Relaxed point defects in NbPO5 (Pna21)

Each is one defect in a periodic cell, named by the atoms that it adds and removes. Nearby atoms may have rearranged, and its site needn't be the most stable one. Unless it was free, the lattice is the bulk crystal's, which may come from another functional.

O in place of one P atom (Nb16O81P15, charge -5), loosely relaxed in r2SCAN:
112
Lattice="0 -6.7033 -10.7022 0 6.7033 -10.7022 11.3295 -6.7033 0" pbc="T T T"
O 11.245 -6.762 -21.144
Nb 6.385 -4.555 -20.017
O 4.303 -1.172 -18.97
O 5.788 -3.529 -18.491
O 0.189 0.231 -18.514
Nb 10.732 -7.676 -17.414
O 8.946 -6.722 -17.372
P 7.423 -6.588 -17.397
O 0.974 -2.29 -17.362
Nb 4.963 -2.229 -17.359
O 3.26 -3.231 -17.315
O 7.012 -5.575 -16.303
O 1.976 1.787 -16.161
O 9.562 -2.407 -16.07
O 4.098 -0.834 -16.117
O 11.305 -6.89 -15.816
O 5.671 -3.128 -15.812
O 10.604 -4.318 -14.879
Nb 0.961 1.236 -14.874
Nb 6.43 -4.488 -14.689
P 9.652 -3.141 -14.728
P 3.934 -0.259 -14.708
O 4.645 -5.437 -14.627
O 4.67 1.082 -14.645
O 8.224 -3.72 -14.517
O 2.479 -0.086 -14.324
O 9.967 -9.018 -13.7
O 4.551 -1.218 -13.697
O 1.498 -4.105 -13.615
O 10.006 -2.234 -13.591
O 6.997 -5.993 -13.469
O 1.587 2.559 -13.412
O 0.11 0.109 -13.163
O 5.825 -3.555 -13.114
Nb 10.606 -7.806 -12.172
P 1.695 -3.621 -12.187
O 8.901 -6.705 -12.148
P 7.403 -6.468 -12.077
O 3.164 -3.124 -12.071
P 7.389 0.144 -12.083
Nb 4.954 -2.279 -12.014
P 1.772 3.171 -12.044
O 0.795 -2.403 -11.924
O 6.661 -1.194 -11.948
O 8.877 -0.115 -11.903
O 3.272 3.509 -11.916
O 1.002 4.483 -11.918
O 6.651 -7.786 -11.833
Nb 10.689 -1.016 -11.807
O 1.423 -4.723 -11.199
O 7.065 -5.473 -10.99
O 6.903 1.065 -10.958
O 9.326 -8.969 -10.896
O 4.151 -0.767 -10.851
O 1.377 2.21 -10.936
O 9.802 -2.547 -10.76
O 4.048 -7.556 -10.734
O 11.204 -6.892 -10.507
O 5.644 -9.86 -10.433
O 5.495 -3.195 -10.445
O 10.615 -10.691 -9.725
P 9.479 -9.698 -9.589
P 3.911 -0.164 -9.476
P 3.86 -6.899 -9.37
P 9.58 -3.142 -9.377
O 4.611 1.198 -9.393
O 8.178 -10.495 -9.319
O 4.776 -5.673 -9.326
O 10.357 -4.464 -9.284
O 2.417 0.079 -9.312
Nb 0.651 1.049 -9.346
O 2.424 -6.511 -9.158
Nb 6.342 -4.446 -9.247
O 8.086 -3.469 -9.246
Nb 0.979 -4.972 -9.101
O 2.231 -3.799 -8.864
O 9.583 -8.719 -8.419
O 4.449 -1.048 -8.368
O 9.992 -2.19 -8.285
O 7.251 -5.876 -8.103
O 7.047 0.732 -8.061
O 1.576 2.504 -8.147
O 5.676 -3.576 -7.776
O 0.12 0.084 -7.821
O 0.128 -4.132 -7.299
O 0.341 -2.78 -7.066
P 1.761 3.118 -6.773
Nb 10.561 -8 -6.737
O 6.626 -7.802 -6.682
P 7.442 -6.506 -6.731
Nb 4.716 -2.188 -6.665
O 3.109 -2.774 -6.558
O 8.919 -6.796 -6.546
O 6.739 -1.198 -6.523
O 1.401 2.131 -5.679
O 6.961 -5.583 -5.622
O 9.748 -2.493 -5.498
O 4.291 -0.674 -5.352
O 0.085 -0.341 -5.222
O 5.486 -3.238 -5.109
O 10.365 -4.51 -4.158
P 9.568 -3.191 -4.183
Nb 0.669 1.028 -4.052
Nb 6.308 -4.453 -4.021
O 8.09 -3.574 -3.995
P 3.964 -0.102 -3.992
O 2.463 0.131 -3.857
O 4.417 -1.027 -2.867
O 7.136 -5.929 -2.731
O 0.047 0.189 -2.507
O 5.771 -3.481 -2.432
Nb 4.999 -2.212 -1.244

O in place of one P atom (Nb16O81P15, charge +2, atomic moments summing to 2.5 μB), loosely relaxed in r2SCAN:
112
Lattice="0 -6.7033 -10.7022 0 6.7033 -10.7022 11.3295 -6.7033 0" pbc="T T T"
Nb 6.358 -4.497 -20.077
O 4.309 -1.071 -18.985
O 5.771 -3.488 -18.572
O 0.239 0.227 -18.465
Nb 10.7 -7.822 -17.403
O 9 -6.772 -17.442
P 7.523 -6.422 -17.447
O 0.962 -2.292 -17.39
Nb 4.973 -2.206 -17.39
O 3.257 -3.194 -17.322
O 7.192 -5.438 -16.356
O 9.636 -2.489 -16.151
O 4.152 -0.79 -16.147
O 11.276 -6.866 -15.85
O 5.593 -3.179 -15.873
O 4.791 -5.753 -14.888
O 10.341 -4.472 -14.786
P 9.512 -3.191 -14.816
P 3.895 -0.204 -14.773
Nb 6.332 -4.501 -14.713
O 2.43 0.252 -14.706
O 4.763 1.037 -14.556
Nb 0.646 1.066 -14.59
O 8.053 -3.499 -14.539
O 10.018 -2.265 -13.693
O 4.137 -1.22 -13.666
O 9.931 -8.955 -13.632
O 7.216 -5.899 -13.5
O 1.517 -4.197 -13.432
O 1.464 2.536 -13.438
O 5.623 -3.61 -13.201
O 0.039 0.14 -13.108
O 6.523 -1.077 -12.215
P 7.391 -6.483 -12.116
P 1.725 -3.559 -12.072
Nb 4.91 -2.231 -12.061
Nb 10.58 -1.218 -12.141
P 7.394 0.179 -12.15
P 1.736 3.145 -12.075
Nb 10.553 -7.919 -11.958
O 6.472 -7.689 -11.95
O 8.833 -6.972 -11.964
O 0.916 -2.267 -11.996
O 8.85 -0.282 -11.993
O 3.228 3.459 -11.964
O 0.96 4.463 -11.975
O 3.198 -3.22 -11.887
O 7.126 -5.461 -11.02
O 1.298 -4.502 -10.951
O 6.999 1.058 -10.981
O 1.345 2.189 -10.953
O 3.992 -7.571 -10.765
O 9.85 -2.596 -10.811
O 4.17 -0.854 -10.763
O 9.809 -9.326 -10.73
O 5.645 -9.887 -10.549
O 11.186 -6.904 -10.467
O 5.644 -3.14 -10.542
O 11.148 -0.216 -10.463
O 4.8 -5.598 -9.452
P 3.928 -6.855 -9.427
Nb 0.649 -5.698 -9.446
Nb 6.428 -4.441 -9.411
P 9.638 -3.157 -9.416
P 3.936 -0.193 -9.418
O 4.676 1.143 -9.374
O 8.184 -10.422 -9.253
P 9.602 -9.879 -9.324
O 10.43 -4.46 -9.259
O 8.154 -3.49 -9.258
O 2.437 0.084 -9.299
Nb 0.728 1.086 -9.345
O 2.482 -6.362 -9.229
O 10.603 -11.019 -9.079
O 2.648 -3.485 -8.488
O 9.807 -8.813 -8.266
O 10.042 -2.156 -8.343
O 4.395 -1.072 -8.253
O 7.176 -5.845 -8.134
O 7.087 0.726 -8.117
O 1.587 2.454 -8.096
O 5.796 -3.43 -7.864
O 0.149 0.079 -7.79
O 3.185 -3.556 -7.385
P 7.355 -6.452 -6.759
O 6.636 -7.795 -6.68
Nb 10.497 -7.759 -6.652
Nb 5.205 -2.1 -6.674
P 1.786 3.121 -6.75
O 8.865 -6.71 -6.572
O 0.821 -2.436 -6.608
O 6.769 -1.065 -6.427
O 0.464 -3.711 -6.254
O 6.905 -5.527 -5.65
O 1.438 -4.311 -5.561
O 1.384 2.196 -5.609
O 3.962 -0.983 -5.506
O 9.813 -2.451 -5.445
O 5.411 -3.243 -5.209
O 11.25 -6.919 -5.11
O 8.068 -3.478 -4.062
P 9.562 -3.139 -4.112
P 3.875 -0.28 -4.147
Nb 6.349 -4.47 -3.986
O 10.37 -4.442 -4.049
Nb 0.701 1.138 -4.004
O 2.434 0.186 -3.948
O 4.259 -1.185 -2.988
O 7.299 -5.784 -2.774
O 5.76 -3.444 -2.512
O 0.057 0.163 -2.442
Nb 4.905 -2.201 -1.319

O in place of one P atom (Nb16O81P15, charge -2, atomic moments summing to 0.9 μB), loosely relaxed in r2SCAN:
112
Lattice="0 -6.7033 -10.7022 0 6.7033 -10.7022 11.3295 -6.7033 0" pbc="T T T"
Nb 6.343 -4.523 -20.022
O 4.235 -1.181 -18.986
O 5.686 -3.574 -18.496
O 0.168 0.233 -18.475
O 8.909 -6.836 -17.399
P 7.394 -6.536 -17.427
Nb 4.93 -2.232 -17.357
Nb 10.617 -7.792 -17.301
O 3.204 -3.187 -17.272
O 0.911 -2.284 -17.325
O 7.151 -5.449 -16.364
O 1.357 2.071 -16.242
O 4.146 -0.815 -16.126
O 11.187 -6.913 -15.796
O 5.579 -3.167 -15.826
O 4.854 -5.7 -14.768
P 9.653 -3.176 -14.797
Nb 0.848 1.239 -14.811
Nb 6.449 -4.485 -14.735
O 8.145 -3.438 -14.721
P 3.912 -0.239 -14.732
O 4.652 1.096 -14.631
O 10.399 -4.46 -14.508
O 2.426 -0.002 -14.526
O 10.014 -9.029 -13.666
O 9.976 -2.123 -13.728
O 4.405 -1.202 -13.66
O 7.291 -5.832 -13.468
O 1.45 -4.082 -13.535
O 1.67 2.518 -13.446
O 5.794 -3.56 -13.171
O 0.071 0.111 -13.088
Nb 10.641 -7.845 -12.09
P 7.44 -6.463 -12.085
P 1.732 -3.582 -12.12
Nb 10.599 -1.127 -12.09
P 7.382 0.18 -12.089
P 1.769 3.161 -12.084
O 0.923 4.439 -12.072
O 6.558 -7.72 -12.031
O 8.881 -6.925 -11.954
O 3.231 -3.273 -12.024
Nb 4.967 -2.292 -12.014
O 8.88 -0.161 -11.969
O 0.961 -2.289 -11.909
O 6.607 -1.13 -11.914
O 3.223 3.56 -11.846
O 1.35 -4.622 -11.086
O 7.077 -5.514 -10.971
O 7.023 1.149 -10.968
O 1.332 2.214 -10.976
O 9.813 -2.517 -10.851
O 9.724 -9.271 -10.764
O 4.103 -7.463 -10.756
O 4.04 -0.865 -10.832
O 5.54 -3.218 -10.465
O 11.248 -0.205 -10.499
O 5.616 -9.826 -10.437
O 11.212 -6.907 -10.429
P 9.621 -3.092 -9.451
P 3.872 -0.221 -9.469
P 9.539 -9.862 -9.4
P 3.934 -6.863 -9.373
Nb 0.667 -5.625 -9.371
O 10.397 -4.405 -9.368
Nb 0.664 1.11 -9.386
O 4.671 1.091 -9.436
O 10.387 -11.144 -9.276
Nb 6.437 -4.431 -9.255
O 8.143 -3.436 -9.32
O 2.397 0.145 -9.277
O 8.08 -10.29 -9.21
O 2.479 -6.4 -9.225
O 4.828 -5.643 -9.212
O 1.581 -3.739 -8.581
O 10.047 -2.129 -8.37
O 9.871 -8.873 -8.279
O 4.319 -1.13 -8.343
O 7.37 -5.868 -8.091
O 7.109 0.759 -8.112
O 1.562 2.55 -8.147
O 11.297 -6.404 -7.759
O 5.925 -3.492 -7.777
O 0.788 -3.361 -7.574
O 1.053 -2.079 -7.203
O 3.406 -3.4 -6.761
P 1.732 3.143 -6.771
O 6.584 -7.801 -6.737
Nb 10.594 -7.783 -6.682
P 7.399 -6.508 -6.716
Nb 4.727 -2.293 -6.691
O 6.599 -1.06 -6.465
O 8.858 -6.905 -6.415
O 1.356 2.15 -5.674
O 6.922 -5.584 -5.618
O 9.995 -9.346 -5.481
O 9.712 -2.54 -5.467
O 3.938 -0.89 -5.413
O 5.549 -3.18 -5.07
O 0.087 -0.303 -5.142
O 10.365 -4.519 -4.125
P 9.554 -3.213 -4.109
P 3.928 -0.218 -4.059
Nb 6.29 -4.45 -3.994
Nb 0.733 1.137 -4.021
O 8.091 -3.579 -3.914
O 2.504 0.299 -3.817
O 4.291 -1.165 -2.932
O 7.139 -5.94 -2.753
O 0.077 0.222 -2.468
O 5.733 -3.525 -2.394
Nb 4.975 -2.203 -1.267

O in place of one P atom (Nb16O81P15, charge -4, atomic moments summing to 0.9 μB), loosely relaxed in r2SCAN:
112
Lattice="0 -6.7033 -10.7022 0 6.7033 -10.7022 11.3295 -6.7033 0" pbc="T T T"
Nb 6.377 -4.541 -20.013
O 4.352 -1.169 -18.981
O 5.754 -3.549 -18.48
O 0.198 0.279 -18.465
Nb 10.706 -7.68 -17.409
O 8.941 -6.714 -17.359
P 7.415 -6.588 -17.406
O 0.943 -2.281 -17.385
O 3.227 -3.203 -17.318
Nb 4.945 -2.248 -17.346
O 6.986 -5.596 -16.297
O 1.773 1.778 -16.283
O 9.681 -2.456 -16.14
O 4.119 -0.82 -16.12
O 11.254 -6.937 -15.785
O 5.607 -3.164 -15.802
Nb 0.918 1.217 -14.884
O 10.55 -4.359 -14.808
P 9.651 -3.133 -14.764
Nb 6.434 -4.492 -14.687
P 3.933 -0.243 -14.716
O 8.193 -3.638 -14.614
O 4.663 1.098 -14.638
O 4.665 -5.458 -14.535
O 2.467 -0.054 -14.381
O 9.972 -8.99 -13.716
O 4.513 -1.207 -13.685
O 1.552 -4.121 -13.606
O 9.983 -2.192 -13.646
O 7.099 -5.951 -13.458
O 1.622 2.56 -13.476
O 5.866 -3.527 -13.113
O 0.109 0.122 -13.135
Nb 10.621 -7.818 -12.165
P 1.736 -3.616 -12.177
O 8.907 -6.77 -12.053
P 7.415 -6.479 -12.06
P 7.401 0.177 -12.087
P 1.772 3.156 -12.096
O 3.21 -3.18 -12.042
O 0.857 -2.384 -11.958
Nb 4.983 -2.264 -12.016
O 0.959 4.439 -11.961
O 6.641 -7.793 -11.89
O 6.653 -1.149 -11.922
O 8.89 -0.1 -11.924
O 3.257 3.514 -11.922
Nb 10.668 -1.042 -11.836
O 1.391 -4.711 -11.194
O 7.046 -5.503 -10.969
O 6.952 1.121 -10.967
O 1.374 2.172 -11.002
O 9.488 -9.107 -10.875
O 4.093 -7.55 -10.758
O 9.732 -2.534 -10.788
O 4.118 -0.791 -10.846
O 11.22 -6.909 -10.492
O 11.262 -0.108 -10.466
O 5.624 -9.855 -10.427
O 5.526 -3.179 -10.442
O 10.572 -10.826 -9.476
P 9.507 -9.736 -9.512
P 3.902 -0.178 -9.474
P 3.884 -6.922 -9.386
P 9.561 -3.128 -9.393
Nb 0.663 1.083 -9.399
O 4.636 1.166 -9.403
O 8.145 -10.412 -9.26
O 4.724 -5.647 -9.335
O 10.38 -4.429 -9.331
O 2.412 0.106 -9.306
O 2.414 -6.628 -9.208
Nb 1.003 -5.116 -9.157
Nb 6.323 -4.448 -9.243
O 8.086 -3.504 -9.215
O 2.235 -3.96 -8.79
O 9.669 -8.702 -8.396
O 4.407 -1.074 -8.362
O 9.983 -2.157 -8.32
O 1.575 2.523 -8.172
O 7.193 -5.928 -8.109
O 7.065 0.75 -8.065
O 5.656 -3.594 -7.764
O 0.089 0.158 -7.821
O 0.101 -3.909 -7.204
O 0.497 -2.658 -7.127
P 1.735 3.129 -6.793
Nb 10.522 -7.831 -6.711
P 7.375 -6.513 -6.723
O 6.641 -7.846 -6.636
Nb 4.72 -2.186 -6.649
O 6.744 -1.207 -6.565
O 8.875 -6.754 -6.518
O 3.121 -2.777 -6.452
O 1.375 2.141 -5.699
O 6.901 -5.579 -5.631
O 9.741 -2.516 -5.519
O 4.344 -0.62 -5.374
O 0.074 -0.325 -5.222
O 5.514 -3.201 -5.087
P 9.574 -3.184 -4.186
O 10.398 -4.489 -4.129
Nb 6.31 -4.443 -4.011
O 8.107 -3.591 -3.989
P 3.979 -0.111 -3.999
Nb 0.707 1.073 -4.018
O 2.47 0.134 -3.908
O 4.385 -1.083 -2.898
O 7.141 -5.932 -2.747
O 0.071 0.189 -2.519
O 5.781 -3.51 -2.411
Nb 4.995 -2.223 -1.256

Nb in place of one O atom (Nb17O79P16, charge +1), loosely relaxed in r2SCAN:
112
Lattice="0 -6.7033 -10.7022 0 6.7033 -10.7022 11.3295 -6.7033 0" pbc="T T T"
Nb 6.405 -4.528 -20.082
O 5.847 -3.506 -18.514
O 0.172 0.459 -18.392
Nb 10.648 -7.847 -17.395
P 7.412 -6.515 -17.445
P 1.829 -3.533 -17.41
O 3.336 -3.273 -17.376
Nb 5.053 -2.239 -17.426
O 8.891 -6.871 -17.311
O 1.173 -2.127 -17.257
Nb 1.62 0.212 -16.869
O 7.04 -5.513 -16.351
O 3.769 -0.712 -16.364
O 9.512 -2.346 -16.07
O 5.606 -3.083 -15.816
O 11.275 -6.889 -15.745
O 10.397 -4.31 -14.867
P 3.909 -0.186 -14.888
O 4.689 -5.612 -14.798
O 4.904 0.965 -14.846
Nb 6.332 -4.502 -14.723
P 9.486 -3.062 -14.74
O 2.48 0.355 -14.704
O 8.076 -3.559 -14.485
Nb 0.62 1.29 -14.539
O 4.243 -1.231 -13.858
O 10.063 -8.947 -13.666
O 9.986 -2.208 -13.596
O 7.089 -5.925 -13.486
O 1.482 -4.097 -13.525
O 1.51 2.653 -13.418
O 5.676 -3.559 -13.196
O 0.22 0.083 -13.152
O 6.546 -1.027 -12.188
O 8.904 -6.842 -12.11
P 7.416 -6.477 -12.11
P 1.749 -3.568 -12.135
Nb 4.949 -2.215 -12.074
P 7.43 0.219 -12.146
Nb 10.613 -7.84 -12.019
O 3.207 -3.136 -12.016
Nb 10.637 -1.114 -11.964
P 1.76 3.225 -12.013
O 1.017 4.554 -11.952
O 6.593 -7.753 -11.892
O 8.87 -0.22 -11.889
O 3.258 3.484 -11.917
O 0.868 -2.361 -11.84
O 1.508 -4.668 -11.093
O 7.143 -5.472 -11.001
O 7.002 1.133 -11.001
O 1.301 2.274 -10.93
O 9.654 -9.121 -10.78
O 3.99 -7.544 -10.792
O 9.863 -2.618 -10.792
O 4.13 -0.788 -10.84
O 5.625 -3.125 -10.556
O 5.609 -9.881 -10.484
O 11.211 -6.834 -10.498
O 11.256 -0.227 -10.392
O 10.419 -11.147 -9.582
P 9.583 -9.872 -9.467
P 3.912 -0.187 -9.464
P 3.951 -6.897 -9.423
O 4.782 -5.609 -9.447
Nb 0.765 -5.496 -9.438
Nb 6.407 -4.438 -9.366
P 9.622 -3.174 -9.401
O 8.13 -10.284 -9.266
O 2.449 0.232 -9.348
Nb 0.686 1.106 -9.299
O 4.747 1.092 -9.334
O 10.336 -4.518 -9.237
O 8.123 -3.418 -9.216
O 2.508 -6.521 -9.019
O 1.534 -3.978 -8.355
O 10.045 -9.034 -8.29
O 4.461 -7.844 -8.341
O 10.141 -2.197 -8.342
O 4.255 -1.15 -8.337
O 7.196 -5.842 -8.125
O 7.204 0.793 -8.126
O 1.448 2.575 -8.051
O 5.697 -3.498 -7.872
O 0.226 -0.011 -7.809
O 8.971 -6.887 -6.777
P 7.506 -6.452 -6.763
P 1.743 -3.841 -6.809
Nb 10.665 -7.968 -6.653
Nb 4.878 -2.224 -6.692
O 3.167 -3.234 -6.633
O 6.535 -1.064 -6.626
O 6.593 -7.673 -6.542
O 0.749 -2.697 -6.38
O 7.263 -5.451 -5.642
O 1.405 2.25 -5.575
O 9.886 -2.55 -5.47
O 4.013 -0.89 -5.418
O 11.315 -6.933 -5.166
O 5.559 -3.21 -5.192
P 9.621 -3.15 -4.098
P 3.882 -0.212 -4.064
O 10.331 -4.503 -4.033
Nb 6.449 -4.434 -4.046
O 8.11 -3.377 -3.969
Nb 0.68 1.112 -4
O 2.417 0.166 -3.852
O 4.345 -1.111 -2.93
O 7.357 -5.772 -2.777
O 5.734 -3.512 -2.506
O 0.041 0.206 -2.433
Nb 4.979 -2.223 -1.307

Nb in place of one O atom (Nb17O79P16, charge +3), loosely relaxed in r2SCAN:
112
Lattice="0 -6.7033 -10.7022 0 6.7033 -10.7022 11.3295 -6.7033 0" pbc="T T T"
Nb 6.306 -4.484 -20.147
O 11.24 -6.916 -18.919
O 5.76 -3.526 -18.585
P 7.409 -6.462 -17.501
Nb 5.001 -2.177 -17.472
Nb 10.614 -7.844 -17.365
O 8.877 -6.881 -17.408
O 3.239 -3.127 -17.447
O 0.896 -2.328 -17.36
P 1.784 -3.57 -17.296
O 7.131 -5.407 -16.446
O 0.133 0.181 -16.251
O 4.178 -0.758 -16.234
O 1.594 -4.293 -15.964
O 5.559 -3.136 -15.903
O 9.991 -8.862 -15.724
O 4.818 -5.711 -14.95
Nb 6.365 -4.465 -14.823
O 8.085 -3.451 -14.757
P 3.938 -0.202 -14.842
P 9.586 -9.878 -14.674
O 10.354 -4.51 -14.723
O 2.467 0.22 -14.719
Nb 0.72 1.111 -14.714
P 9.568 -3.222 -14.56
O 4.788 1.053 -14.64
O 4.242 -1.211 -13.749
O 7.276 -5.842 -13.572
O 11.248 -6.875 -13.528
O 9.838 -9.312 -13.273
O 5.725 -3.555 -13.231
O 9.817 -2.588 -13.211
O 1.312 2.221 -13.101
O 1.164 -4.428 -13.018
P 7.427 -6.483 -12.213
O 3.205 -3.271 -12.17
P 7.395 0.198 -12.154
O 3.243 3.502 -12.203
Nb 10.604 -7.884 -12.05
O 6.553 -7.73 -12.106
Nb 4.912 -2.247 -12.135
O 6.492 -1.039 -12.11
O 8.887 -6.914 -12.009
O 0.968 -2.212 -11.962
Nb 10.606 -1.149 -11.987
P 1.78 3.143 -11.995
O 0.947 4.416 -11.96
P 1.731 -3.533 -11.905
O 8.846 -0.259 -11.93
O 7.055 -5.515 -11.091
O 6.998 1.157 -11.046
O 4.049 -7.543 -10.89
O 0.146 -6.542 -10.915
O 3.946 -0.9 -10.805
O 0.116 0.114 -10.795
O 5.538 -9.869 -10.582
O 1.565 -4.182 -10.551
O 1.665 2.417 -10.626
O 5.55 -3.161 -10.544
O 9.965 -8.951 -10.401
O 10.055 -2.22 -10.34
P 3.934 -6.903 -9.517
O 4.761 -5.609 -9.482
Nb 6.389 -4.495 -9.516
O 8.123 -3.521 -9.48
O 4.608 1.136 -9.503
O 10.361 -11.21 -9.376
O 8.075 -10.239 -9.396
P 3.96 -0.249 -9.44
Nb 0.706 1.188 -9.412
P 9.556 -9.926 -9.318
O 2.472 -6.519 -9.257
Nb 0.715 -5.62 -9.347
O 10.419 -4.463 -9.326
P 9.577 -3.152 -9.246
O 2.476 -0.076 -8.915
O 4.407 -7.827 -8.405
O 4.624 -1.09 -8.368
O 7.233 -5.838 -8.201
O 7.087 0.738 -8.194
O 0.153 -0.282 -8.1
O 9.819 -9.267 -7.92
O 9.742 -2.565 -7.865
O 5.808 -3.521 -7.85
O 1.243 -4.429 -7.731
O 1.43 2.171 -7.732
O 3.033 -2.791 -7.027
Nb 1.724 -0.917 -6.962
P 7.451 -6.442 -6.826
Nb 5.082 -2.256 -6.753
O 6.736 -7.798 -6.737
O 8.995 -6.62 -6.652
Nb 10.43 -7.975 -6.609
P 1.627 -3.444 -6.649
O 6.56 -1.014 -6.454
O 6.977 -5.524 -5.71
O 3.57 -0.744 -5.568
O 0.628 -0.166 -5.488
O 1.581 -4.054 -5.262
O 5.374 -3.228 -5.175
O 10.043 -8.969 -4.985
O 10.384 -4.479 -4.152
O 8.104 -3.492 -4.145
P 3.835 -0.178 -4.138
Nb 6.387 -4.495 -4.046
Nb 0.72 1.155 -3.87
O 2.508 0.345 -3.591
O 4.374 -1.227 -3.185
O 11.137 -6.876 -2.887
O 7.312 -5.849 -2.824
O 5.851 -3.496 -2.525
Nb 4.957 -2.205 -1.441

Nb in place of one O atom (Nb17O79P16, charge +5), loosely relaxed in r2SCAN:
112
Lattice="0 -6.7033 -10.7022 0 6.7033 -10.7022 11.3295 -6.7033 0" pbc="T T T"
Nb 6.389 -4.453 -20.074
O 4.253 -1.162 -19.047
O 0.141 -0.183 -18.785
O 5.705 -3.532 -18.568
O 8.96 -6.88 -17.496
P 7.481 -6.494 -17.471
O 3.18 -3.165 -17.453
Nb 10.654 -7.925 -17.362
Nb 4.914 -2.203 -17.438
O 0.804 -2.621 -16.996
O 7.188 -5.535 -16.33
O 0.121 0.03 -16.162
O 4.17 -0.873 -16.09
O 9.726 -8.88 -15.867
O 5.545 -3.248 -15.938
O 10.276 -4.557 -14.799
Nb 6.428 -4.442 -14.788
O 8.091 -3.357 -14.809
P 3.897 -0.191 -14.761
O 2.448 0.303 -14.759
Nb 0.698 1.161 -14.764
O 4.861 -5.68 -14.686
P 9.593 -3.212 -14.684
O 4.776 1.05 -14.619
O 4.111 -1.106 -13.567
O 10.052 -9.336 -13.448
O 11.32 -6.703 -13.396
O 7.343 -5.7 -13.44
O 1.227 -4.23 -13.365
O 9.96 -2.493 -13.416
O 1.38 2.492 -13.403
O 5.769 -3.387 -13.263
P 7.471 -6.472 -12.15
Nb 10.636 -7.937 -12.122
O 6.496 -7.644 -12.097
P 1.716 -3.542 -12.067
O 3.223 -3.356 -12.149
Nb 4.881 -2.261 -12.086
P 1.769 3.208 -12.134
O 3.265 3.445 -12.082
O 8.892 -7.04 -12.05
O 1.055 -2.169 -12.036
Nb 10.577 -1.197 -11.963
P 7.372 0.171 -12.034
O 1.01 4.52 -12.003
O 6.383 -0.979 -11.874
O 8.799 -0.382 -11.917
O 7.147 1.213 -10.958
O 7.233 -5.56 -10.941
O 1.386 2.287 -10.933
O 4.016 -7.585 -10.849
O 1.344 -4.346 -10.85
O 9.963 -9.204 -10.628
O 5.548 -3.299 -10.584
O 0.01 -0.132 -10.602
O 5.624 -9.84 -10.537
O 10.019 -2.462 -10.539
O 3.915 -1.093 -10.479
O 4.681 1.121 -9.55
P 3.919 -6.925 -9.488
Nb 6.402 -4.52 -9.48
Nb 0.591 1.238 -9.525
P 9.603 -9.93 -9.364
O 4.863 -5.72 -9.43
O 10.186 -4.63 -9.373
O 8.033 -3.375 -9.352
O 2.497 -6.393 -9.314
Nb 0.717 -5.593 -9.342
P 9.538 -3.214 -9.311
P 3.913 -0.156 -9.321
O 10.329 -11.255 -9.224
O 8.108 -10.161 -9.241
O 2.403 0.185 -8.889
O 1.366 2.612 -8.223
O 10.002 -9.031 -8.134
O 7.293 -5.742 -8.07
O 7.095 0.78 -8.12
O 1.377 -4.13 -8.007
O 9.958 -2.534 -8.035
O 5.607 -3.436 -7.901
O 4.236 -0.749 -7.919
O 0.319 -0.012 -7.785
Nb 2.123 -0.53 -6.883
O 6.622 -7.795 -6.778
P 7.384 -6.478 -6.76
P 1.484 -3.257 -6.777
O 2.897 -2.514 -6.822
P 1.754 3.004 -6.804
Nb 10.495 -7.907 -6.666
O 8.929 -6.845 -6.581
Nb 5.12 -2.259 -6.632
O 6.653 -1.088 -6.515
O 1.732 1.672 -5.96
O 7.009 -5.617 -5.586
O 1.325 -4.019 -5.482
O 3.661 -0.586 -5.45
O 0.729 -0.531 -5.425
O 10.041 -9.065 -5.21
O 5.433 -3.251 -5.127
O 10.526 -4.442 -4.441
P 9.627 -3.228 -4.085
O 8.179 -3.68 -4.017
P 3.869 -0.124 -3.962
Nb 6.41 -4.563 -3.922
Nb 0.723 1.089 -3.937
O 2.503 0.363 -3.497
O 4.327 -1.273 -3.109
O 11.118 -6.717 -2.849
O 7.239 -5.938 -2.729
O 5.871 -3.501 -2.476
Nb 4.974 -2.213 -1.355
O 11.325 -6.655 -0.088
